Relaxed structures: amorphous ErLaO3 on GaN

The learned potential PET-MAD made the insulator by melting and quenching. DFT then relaxed each cell, the stacks only partly.

A periodic stack with two interfaces, and hydrogen caps where the channel is cut (Er20Ga120H18La20N120O69), relaxed in r2SCAN:
367
Lattice="9.5674 5.5237 0 -9.5674 5.5237 0 0 0 48.325" pbc="T T T"
Ga -4.746 8.306 0.085
Ga -6.344 5.544 0.322
Ga 1.598 8.284 0.415
N -0.012 1.799 0.593
N -1.561 4.573 0.61
N 1.625 4.6 0.606
N -3.161 7.336 0.643
N 0.001 7.346 0.632
N 3.209 7.369 0.635
N 6.338 7.355 0.563
N 3.184 1.856 0.669
N -7.962 4.624 0.655
N -4.761 4.614 0.667
N 4.779 4.632 0.667
N -1.554 10.085 0.65
Ga -0.01 1.839 2.545
Ga -1.587 4.592 2.548
Ga 1.598 4.607 2.549
Ga 6.38 7.362 2.529
Ga 3.186 1.868 2.629
Ga -4.757 4.594 2.619
Ga 4.785 4.617 2.588
Ga -0.033 7.344 2.608
Ga 3.221 7.346 2.611
Ga -3.18 7.357 2.573
Ga -1.592 10.12 2.569
Ga -7.991 4.625 2.659
N 0 0 3.237
N -4.784 2.762 3.237
N -1.595 2.762 3.237
N 1.595 2.762 3.237
N 4.784 2.762 3.237
N -6.378 5.524 3.237
N -3.189 5.524 3.237
N 0 5.524 3.237
N 3.189 5.524 3.237
N 6.378 5.524 3.237
N -1.595 8.286 3.237
N 1.595 8.286 3.237
Ga 0 0 5.194
Ga -4.784 2.762 5.194
Ga -1.595 2.762 5.194
Ga 1.595 2.762 5.194
Ga 4.784 2.762 5.194
Ga -6.378 5.524 5.194
Ga -3.189 5.524 5.194
Ga 0 5.524 5.194
Ga 3.189 5.524 5.194
Ga 6.378 5.524 5.194
Ga -1.595 8.286 5.194
Ga 1.595 8.286 5.194
N -3.189 1.841 5.835
N 0 1.841 5.835
N 3.189 1.841 5.835
N -7.973 4.603 5.835
N -4.784 4.603 5.835
N -1.595 4.603 5.835
N 1.595 4.603 5.835
N 4.784 4.603 5.835
N 7.973 4.603 5.835
N -3.189 7.365 5.835
N 0 7.365 5.835
N 3.189 7.365 5.835
Ga -3.189 1.841 7.792
Ga 0 1.841 7.792
Ga 3.189 1.841 7.792
Ga -7.973 4.603 7.792
Ga -4.784 4.603 7.792
Ga -1.595 4.603 7.792
Ga 1.595 4.603 7.792
Ga 4.784 4.603 7.792
Ga 7.973 4.603 7.792
Ga -3.189 7.365 7.792
Ga 0 7.365 7.792
Ga 3.189 7.365 7.792
N 0 0 8.432
N -4.784 2.762 8.432
N -1.595 2.762 8.432
N 1.595 2.762 8.432
N 4.784 2.762 8.432
N -6.378 5.524 8.432
N -3.189 5.524 8.432
N 0 5.524 8.432
N 3.189 5.524 8.432
N 6.378 5.524 8.432
N -1.595 8.286 8.432
N 1.595 8.286 8.432
Ga 0 0 10.389
Ga -4.784 2.762 10.389
Ga -1.595 2.762 10.389
Ga 1.595 2.762 10.389
Ga 4.784 2.762 10.389
Ga -6.378 5.524 10.389
Ga -3.189 5.524 10.389
Ga 0 5.524 10.389
Ga 3.189 5.524 10.389
Ga 6.378 5.524 10.389
Ga -1.595 8.286 10.389
Ga 1.595 8.286 10.389
N -3.189 1.841 11.029
N 0 1.841 11.029
N 3.189 1.841 11.029
N -7.973 4.603 11.029
N -4.784 4.603 11.029
N -1.595 4.603 11.029
N 1.595 4.603 11.029
N 4.784 4.603 11.029
N 7.973 4.603 11.029
N -3.189 7.365 11.029
N 0 7.365 11.029
N 3.189 7.365 11.029
H -3.189 1.841 12.049
H 0 1.841 12.049
H 3.189 1.841 12.049
H -7.973 4.603 12.049
H -1.595 4.603 12.049
H 4.784 4.603 12.049
H -3.189 7.365 12.049
H 0 7.365 12.049
H 3.189 7.365 12.049
H -3.189 1.841 16.009
H 0 1.841 16.009
H 3.189 1.841 16.009
H -7.973 4.603 16.009
H -1.595 4.603 16.009
H 4.784 4.603 16.009
H -3.189 7.365 16.009
H 0 7.365 16.009
H 3.189 7.365 16.009
N -3.189 1.841 17.029
N 0 1.841 17.029
N 3.189 1.841 17.029
N -7.973 4.603 17.029
N -4.784 4.603 17.029
N -1.595 4.603 17.029
N 1.595 4.603 17.029
N 4.784 4.603 17.029
N 7.973 4.603 17.029
N -3.189 7.365 17.029
N 0 7.365 17.029
N 3.189 7.365 17.029
Ga 0 0 17.669
Ga -4.784 2.762 17.669
Ga -1.595 2.762 17.669
Ga 1.595 2.762 17.669
Ga 4.784 2.762 17.669
Ga -6.378 5.524 17.669
Ga -3.189 5.524 17.669
Ga 0 5.524 17.669
Ga 3.189 5.524 17.669
Ga 6.378 5.524 17.669
Ga -1.595 8.286 17.669
Ga 1.595 8.286 17.669
N 0 0 19.626
N -4.784 2.762 19.626
N -1.595 2.762 19.626
N 1.595 2.762 19.626
N 4.784 2.762 19.626
N -6.378 5.524 19.626
N -3.189 5.524 19.626
N 0 5.524 19.626
N 3.189 5.524 19.626
N 6.378 5.524 19.626
N -1.595 8.286 19.626
N 1.595 8.286 19.626
Ga -3.189 1.841 20.266
Ga 0 1.841 20.266
Ga 3.189 1.841 20.266
Ga -7.973 4.603 20.266
Ga -4.784 4.603 20.266
Ga -1.595 4.603 20.266
Ga 1.595 4.603 20.266
Ga 4.784 4.603 20.266
Ga 7.973 4.603 20.266
Ga -3.189 7.365 20.266
Ga 0 7.365 20.266
Ga 3.189 7.365 20.266
N -3.189 1.841 22.223
N 0 1.841 22.223
N 3.189 1.841 22.223
N -7.973 4.603 22.223
N -4.784 4.603 22.223
N -1.595 4.603 22.223
N 1.595 4.603 22.223
N 4.784 4.603 22.223
N 7.973 4.603 22.223
N -3.189 7.365 22.223
N 0 7.365 22.223
N 3.189 7.365 22.223
Ga 0 0 22.863
Ga -4.784 2.762 22.863
Ga -1.595 2.762 22.863
Ga 1.595 2.762 22.863
Ga 4.784 2.762 22.863
Ga -6.378 5.524 22.863
Ga -3.189 5.524 22.863
Ga 0 5.524 22.863
Ga 3.189 5.524 22.863
Ga 6.378 5.524 22.863
Ga -1.595 8.286 22.863
Ga 1.595 8.286 22.863
N 0 0 24.82
N -4.784 2.762 24.82
N -1.595 2.762 24.82
N 1.595 2.762 24.82
N 4.784 2.762 24.82
N -6.378 5.524 24.82
N -3.189 5.524 24.82
N 0 5.524 24.82
N 3.189 5.524 24.82
N 6.378 5.524 24.82
N -1.595 8.286 24.82
N 1.595 8.286 24.82
Ga 0.019 1.843 25.428
Ga -7.979 4.633 25.42
Ga -1.6 4.624 25.443
Ga -0.026 7.347 25.427
Ga 6.363 7.348 25.449
Ga 3.22 7.353 25.438
Ga -4.784 4.608 25.495
Ga 1.598 4.618 25.471
Ga 4.765 4.585 25.545
Ga 7.965 4.601 25.483
Ga -6.362 7.36 25.527
Ga -3.196 7.39 25.538
N 0.027 1.892 27.379
N -4.787 4.621 27.439
N -1.62 4.617 27.404
N 7.95 4.614 27.414
N 1.598 4.673 27.388
N 0.004 7.32 27.379
N 6.377 7.334 27.417
N 3.241 7.422 27.401
N 1.518 10.147 27.373
N 4.704 4.586 27.515
N -6.381 7.314 27.488
N -3.162 7.439 27.501
Ga 1.591 8.286 27.639
Ga -1.6 2.765 27.742
Ga 1.637 2.847 28.019
Ga -0.068 0.052 28.061
Ga -4.73 2.802 28.146
Ga -6.425 5.445 28.12
Ga -0.006 5.487 28.118
Ga 6.333 5.475 28.105
Ga -3.204 5.58 28.091
Ga -1.511 8.321 28.136
Ga 3.143 5.599 28.169
Ga -4.811 8.255 28.355
O -0.227 0.371 29.841
O 1.663 3.134 29.809
O -4.445 2.779 29.939
O -6.752 4.915 29.879
O -0.142 5.406 29.924
O 6.276 5.36 29.918
O -3.145 5.644 29.89
O 2.86 6.103 29.935
O -0.871 8.415 29.884
O -4.95 8.021 30.14
La 1.647 1.227 31.029
Er 7.96 4.765 31.147
Er -1.6 6.529 31.145
Er 1.414 8.459 31.067
Er 1.571 4.812 31.217
La -4.709 4.7 31.35
La 4.863 6.48 31.43
O 0.443 6.887 32.154
O -2.46 8.421 32.221
O 3.242 8.381 32.221
O 0.431 9.947 32.202
Er -4.726 8.241 32.314
O 3.644 4.579 32.427
O -6.048 6.424 32.431
O 0.845 3.118 32.459
O -2.562 5.044 32.575
O 7.083 6.306 32.552
La -1.314 3.017 33.129
La -0.679 8.472 33.91
O -4.053 2.604 34.302
Er 3.318 8.256 34.34
La -7.631 6.016 34.472
O -4.877 8.078 34.581
O -0.43 1.377 34.707
La 3.202 4.39 34.937
Er 6.731 6.347 34.948
O 2.197 6.553 35.007
O 1.112 9.434 35.1
O -5.825 4.695 35.183
O -1.216 4.122 35.326
O -1.844 9.888 35.273
La -3.462 4.981 35.386
O 5.145 5.172 35.673
O -1.984 7.026 35.661
La 0.188 5.979 36.06
Er -3.498 8.725 36.221
Er -0.209 2.548 36.529
O 1.419 4.044 36.489
O 1.541 0.919 36.736
O -2.164 1.471 36.967
La -0.383 10.418 36.975
La -6.478 4.103 37.521
O -4.084 4.311 37.558
O 4.569 3.143 37.865
O 0.876 8.604 38.002
O -2.129 9.253 38.116
O -0.099 6.027 38.394
Er -3.556 2.121 38.614
La 2.537 2.301 38.713
O 0.124 2.487 38.741
O 3.75 7.605 38.688
Er -0.862 7.877 39.145
O -6.366 5.574 39.184
Er 1.919 6.706 39.357
Er -0.549 4.283 39.575
La 5.678 3.939 39.803
O -2.687 3.574 39.96
La -4.241 5.551 40.11
O 1.681 4.73 40.242
O 6.242 6.152 40.151
O -2.517 7.358 40.424
O -5.445 7.829 40.63
O 0.687 7.832 40.743
O -0.846 4.645 41.603
La -1.999 2.461 42.135
O -5.343 5.086 42.155
La 1.847 9.553 42.225
Er 1.135 4.497 42.459
Er -6.095 7.182 42.599
La -1.288 7.162 42.575
O -8.031 6.275 42.689
O 2.806 3.548 43.457
O 0.792 6.202 43.589
O -0.229 3.29 43.748
O -3.276 3.169 43.798
O -2.768 8.611 43.793
O 0.16 8.94 43.802
O -2.511 5.819 43.938
O 7.861 6.265 43.961
O 3.01 8.696 43.974
Er -4.873 4.528 44.305
O -5.414 6.643 44.579
La 0.509 1.395 44.768
Er -1.482 9.829 45.003
Er -1.383 4.5 45.219
La 1.449 7.455 45.246
La 5.919 7.017 45.346
Er -3.409 7.254 45.345
Er 3.236 3.68 45.516
O -1.671 2.644 46.39
O -5.054 3.054 46.417
O 0.09 5.582 46.411
O 3.243 5.675 46.374
O -1.562 8.116 46.418
O 0.173 10.719 46.412
O 1.67 2.662 46.474
O 6.633 5.248 46.512
O -3.157 5.353 46.458
O 4.817 2.879 46.625
Ga -1.607 2.728 48.216
Ga -4.81 2.825 48.204
Ga 0.027 5.492 48.215
Ga 3.214 5.535 48.223
Ga -1.595 8.271 48.222
Ga -0.027 11.015 48.19
Ga 1.565 2.75 48.291
Ga -3.149 5.495 48.262
Ga 6.412 5.451 48.304

A periodic stack with two interfaces, and hydrogen caps where the channel is cut (Er20Ga120H18La20N120O69), relaxed in r2SCAN:
367
Lattice="9.5674 5.5237 0 -9.5674 5.5237 0 0 0 47.397" pbc="T T T"
Ga -3.121 5.627 0.038
Ga -1.731 2.815 0.074
Ga -4.741 2.748 0.381
Ga 3.199 5.461 0.375
N -7.972 4.605 0.52
N -0.068 1.879 0.585
N -4.731 4.609 0.644
N 1.578 4.567 0.605
N 7.925 4.627 0.604
N -6.368 7.336 0.597
N 0.012 7.335 0.595
N -1.588 4.641 0.693
N 4.795 4.576 0.681
N 3.205 7.339 0.683
N -3.194 7.449 0.65
N 6.359 7.299 0.763
Ga -7.976 4.612 2.523
Ga 7.968 4.603 2.549
Ga -6.371 7.366 2.544
Ga -0.009 7.358 2.548
Ga -0.008 1.842 2.553
Ga -4.777 4.634 2.625
Ga -1.592 4.614 2.603
Ga 1.562 4.583 2.601
Ga 4.814 4.582 2.619
Ga -3.19 7.39 2.571
Ga 6.398 7.34 2.673
Ga 3.174 7.37 2.677
N 0 0 3.237
N -4.784 2.762 3.237
N -1.595 2.762 3.237
N 1.595 2.762 3.237
N 4.784 2.762 3.237
N -6.378 5.524 3.237
N -3.189 5.524 3.237
N 0 5.524 3.237
N 3.189 5.524 3.237
N 6.378 5.524 3.237
N -1.595 8.286 3.237
N 1.595 8.286 3.237
Ga 0 0 5.194
Ga -4.784 2.762 5.194
Ga -1.595 2.762 5.194
Ga 1.595 2.762 5.194
Ga 4.784 2.762 5.194
Ga -6.378 5.524 5.194
Ga -3.189 5.524 5.194
Ga 0 5.524 5.194
Ga 3.189 5.524 5.194
Ga 6.378 5.524 5.194
Ga -1.595 8.286 5.194
Ga 1.595 8.286 5.194
N -3.189 1.841 5.835
N 0 1.841 5.835
N 3.189 1.841 5.835
N -7.973 4.603 5.835
N -4.784 4.603 5.835
N -1.595 4.603 5.835
N 1.595 4.603 5.835
N 4.784 4.603 5.835
N 7.973 4.603 5.835
N -3.189 7.365 5.835
N 0 7.365 5.835
N 3.189 7.365 5.835
Ga -3.189 1.841 7.792
Ga 0 1.841 7.792
Ga 3.189 1.841 7.792
Ga -7.973 4.603 7.792
Ga -4.784 4.603 7.792
Ga -1.595 4.603 7.792
Ga 1.595 4.603 7.792
Ga 4.784 4.603 7.792
Ga 7.973 4.603 7.792
Ga -3.189 7.365 7.792
Ga 0 7.365 7.792
Ga 3.189 7.365 7.792
N 0 0 8.432
N -4.784 2.762 8.432
N -1.595 2.762 8.432
N 1.595 2.762 8.432
N 4.784 2.762 8.432
N -6.378 5.524 8.432
N -3.189 5.524 8.432
N 0 5.524 8.432
N 3.189 5.524 8.432
N 6.378 5.524 8.432
N -1.595 8.286 8.432
N 1.595 8.286 8.432
Ga 0 0 10.389
Ga -4.784 2.762 10.389
Ga -1.595 2.762 10.389
Ga 1.595 2.762 10.389
Ga 4.784 2.762 10.389
Ga -6.378 5.524 10.389
Ga -3.189 5.524 10.389
Ga 0 5.524 10.389
Ga 3.189 5.524 10.389
Ga 6.378 5.524 10.389
Ga -1.595 8.286 10.389
Ga 1.595 8.286 10.389
N -3.189 1.841 11.029
N 0 1.841 11.029
N 3.189 1.841 11.029
N -7.973 4.603 11.029
N -4.784 4.603 11.029
N -1.595 4.603 11.029
N 1.595 4.603 11.029
N 4.784 4.603 11.029
N 7.973 4.603 11.029
N -3.189 7.365 11.029
N 0 7.365 11.029
N 3.189 7.365 11.029
H -3.189 1.841 12.049
H 0 1.841 12.049
H 3.189 1.841 12.049
H -7.973 4.603 12.049
H -1.595 4.603 12.049
H 4.784 4.603 12.049
H -3.189 7.365 12.049
H 0 7.365 12.049
H 3.189 7.365 12.049
H -3.189 1.841 16.009
H 0 1.841 16.009
H 3.189 1.841 16.009
H -7.973 4.603 16.009
H -1.595 4.603 16.009
H 4.784 4.603 16.009
H -3.189 7.365 16.009
H 0 7.365 16.009
H 3.189 7.365 16.009
N -3.189 1.841 17.029
N 0 1.841 17.029
N 3.189 1.841 17.029
N -7.973 4.603 17.029
N -4.784 4.603 17.029
N -1.595 4.603 17.029
N 1.595 4.603 17.029
N 4.784 4.603 17.029
N 7.973 4.603 17.029
N -3.189 7.365 17.029
N 0 7.365 17.029
N 3.189 7.365 17.029
Ga 0 0 17.669
Ga -4.784 2.762 17.669
Ga -1.595 2.762 17.669
Ga 1.595 2.762 17.669
Ga 4.784 2.762 17.669
Ga -6.378 5.524 17.669
Ga -3.189 5.524 17.669
Ga 0 5.524 17.669
Ga 3.189 5.524 17.669
Ga 6.378 5.524 17.669
Ga -1.595 8.286 17.669
Ga 1.595 8.286 17.669
N 0 0 19.626
N -4.784 2.762 19.626
N -1.595 2.762 19.626
N 1.595 2.762 19.626
N 4.784 2.762 19.626
N -6.378 5.524 19.626
N -3.189 5.524 19.626
N 0 5.524 19.626
N 3.189 5.524 19.626
N 6.378 5.524 19.626
N -1.595 8.286 19.626
N 1.595 8.286 19.626
Ga -3.189 1.841 20.266
Ga 0 1.841 20.266
Ga 3.189 1.841 20.266
Ga -7.973 4.603 20.266
Ga -4.784 4.603 20.266
Ga -1.595 4.603 20.266
Ga 1.595 4.603 20.266
Ga 4.784 4.603 20.266
Ga 7.973 4.603 20.266
Ga -3.189 7.365 20.266
Ga 0 7.365 20.266
Ga 3.189 7.365 20.266
N -3.189 1.841 22.223
N 0 1.841 22.223
N 3.189 1.841 22.223
N -7.973 4.603 22.223
N -4.784 4.603 22.223
N -1.595 4.603 22.223
N 1.595 4.603 22.223
N 4.784 4.603 22.223
N 7.973 4.603 22.223
N -3.189 7.365 22.223
N 0 7.365 22.223
N 3.189 7.365 22.223
Ga 0 0 22.863
Ga -4.784 2.762 22.863
Ga -1.595 2.762 22.863
Ga 1.595 2.762 22.863
Ga 4.784 2.762 22.863
Ga -6.378 5.524 22.863
Ga -3.189 5.524 22.863
Ga 0 5.524 22.863
Ga 3.189 5.524 22.863
Ga 6.378 5.524 22.863
Ga -1.595 8.286 22.863
Ga 1.595 8.286 22.863
N 0 0 24.82
N -4.784 2.762 24.82
N -1.595 2.762 24.82
N 1.595 2.762 24.82
N 4.784 2.762 24.82
N -6.378 5.524 24.82
N -3.189 5.524 24.82
N 0 5.524 24.82
N 3.189 5.524 24.82
N 6.378 5.524 24.82
N -1.595 8.286 24.82
N 1.595 8.286 24.82
Ga -0.021 1.825 25.4
Ga 1.582 4.647 25.392
Ga -6.338 7.345 25.441
Ga -3.195 1.847 25.497
Ga -4.79 4.599 25.529
Ga -1.609 4.601 25.481
Ga 4.779 4.591 25.48
Ga 7.965 4.619 25.456
Ga -3.174 7.366 25.494
Ga 0.004 7.375 25.479
Ga 3.212 7.36 25.519
Ga 1.602 10.115 25.514
N 0.054 1.827 27.339
N 1.491 4.667 27.326
N -3.167 1.861 27.438
N 4.742 4.54 27.41
N -1.66 4.573 27.42
N 7.949 4.717 27.377
N -6.34 7.375 27.419
N -3.109 7.387 27.441
N 0.017 7.393 27.419
N -4.832 4.622 27.495
N 3.278 7.295 27.491
N 1.609 10.073 27.483
Ga 1.63 2.819 27.563
Ga 6.288 5.54 28.044
Ga -1.528 8.436 28.037
Ga -1.527 2.721 28.054
Ga 3.139 5.417 28.092
Ga -9.551 5.525 28.064
Ga -3.23 5.547 28.107
Ga -0.124 5.552 28.06
Ga 1.668 8.191 28.105
Ga -4.722 2.77 28.24
Ga -6.416 5.551 28.209
Ga -4.711 8.246 28.164
O -1.112 2.611 29.849
O 2.682 4.698 29.763
O 5.883 5.529 29.839
O -1.303 8.925 29.817
O 0.153 0.237 29.873
O -0.436 5.665 29.877
O 1.9 7.866 29.931
O -4.349 2.945 30.04
O -3.26 5.638 29.968
O -6.631 5.871 30.007
O -4.524 8.042 29.969
La 1.303 2.259 30.834
Er -1.838 7.183 30.829
Er -2.567 3.788 30.915
Er 4.49 4.289 31.074
Er 1.35 5.994 31.085
La 7.632 5.714 31.245
La 1.155 9.629 31.194
Er -4.986 6.12 31.568
O -0.003 7.447 32.118
O 3.407 2.669 32.303
O 0.675 4.153 32.344
O 3.252 5.819 32.278
O -2.528 2.083 32.376
O -6.607 4.61 32.438
La 4.376 8.023 32.379
O 0.542 0.922 32.548
O -3.923 4.398 32.52
O 6.139 4.383 32.54
O -2.927 6.942 32.602
Er 2.408 4.421 33.797
La -0.741 2.627 33.946
Er -4.036 8.276 33.921
Er -7.315 6.122 34.033
O -5.186 6.384 34.176
La -0.78 6.529 34.208
O -1.797 4.53 34.722
Er -3.984 4.708 34.83
O 1.462 6.186 34.78
O 4.48 8.235 34.818
O 1.568 2.602 34.94
O 1.425 9.929 35.021
O 4.193 4.133 35.132
O -2.349 7.989 35.314
O -1.695 1.155 35.499
Er 2.403 8.062 35.871
La -0.815 9.943 35.887
La 5.486 6.115 35.952
O -3.947 5.616 36.822
La 2.724 3.689 37.052
O 3.278 6.206 37.094
O 0.487 8.204 37.063
O 6.699 4.351 37.278
Er -3.235 7.686 37.428
La -1.147 2.296 37.622
O -6.418 3.708 37.637
O 0.511 3.926 37.654
O 9.266 5.61 37.809
O 6.173 7.004 37.95
O -5.39 7.728 38.178
La 0.423 6.152 38.433
Er -5.168 5.264 38.519
O -1.764 6.641 38.575
Er 1.219 9.69 38.629
La 3.973 7.079 39.154
Er 7.29 5.171 39.256
O 2.671 4.698 39.794
O 1.7 7.855 39.766
O -7.124 5.568 39.859
O -3.081 8.721 39.876
O -1.228 1.809 39.975
O -4.655 3.544 40.095
O -0.349 10.023 40.33
O -4.251 6.201 40.401
La 4.307 3.02 40.485
O 5.699 6.046 40.636
Er -2.281 6.855 40.641
O -0.202 5.969 40.829
La 0.556 0.976 41.236
La -2.96 2.407 41.412
Er 1.57 4.939 41.638
La -5.747 4.914 41.708
La 0.473 8.255 41.683
O -5.992 7.099 42.351
O 0.985 3.073 42.6
O -1.729 7.916 42.673
O -8.072 4.671 42.756
O -1.398 1.109 42.943
O 3.478 4.58 42.905
O 1.752 6.725 42.859
O -4.937 2.924 43.243
O -2.344 4.573 43.312
Er 3.103 2.784 43.99
La 7.432 4.653 44.1
La 3.555 6.576 44.083
La -0.537 2.867 44.338
Er -1.526 6.465 44.338
Er -3.886 4.176 44.707
Er 1.643 10.048 44.818
O 1.512 2.55 45.5
O 4.571 3.075 45.491
O -6.028 5.221 45.48
O -0.12 5.253 45.469
O 9.403 5.519 45.478
O 5.986 5.716 45.512
O -1.432 8.366 45.501
O -3.132 5.939 45.646
O 2.034 8.076 45.565
O -2.499 3.002 45.799
Ga 4.783 2.767 47.232
Ga 1.598 2.701 47.303
Ga -6.299 5.524 47.298
Ga -0.017 5.49 47.268
Ga 6.311 5.534 47.296
Ga 9.485 5.556 47.323
Ga 1.603 8.22 47.34
Ga -1.583 8.311 47.317
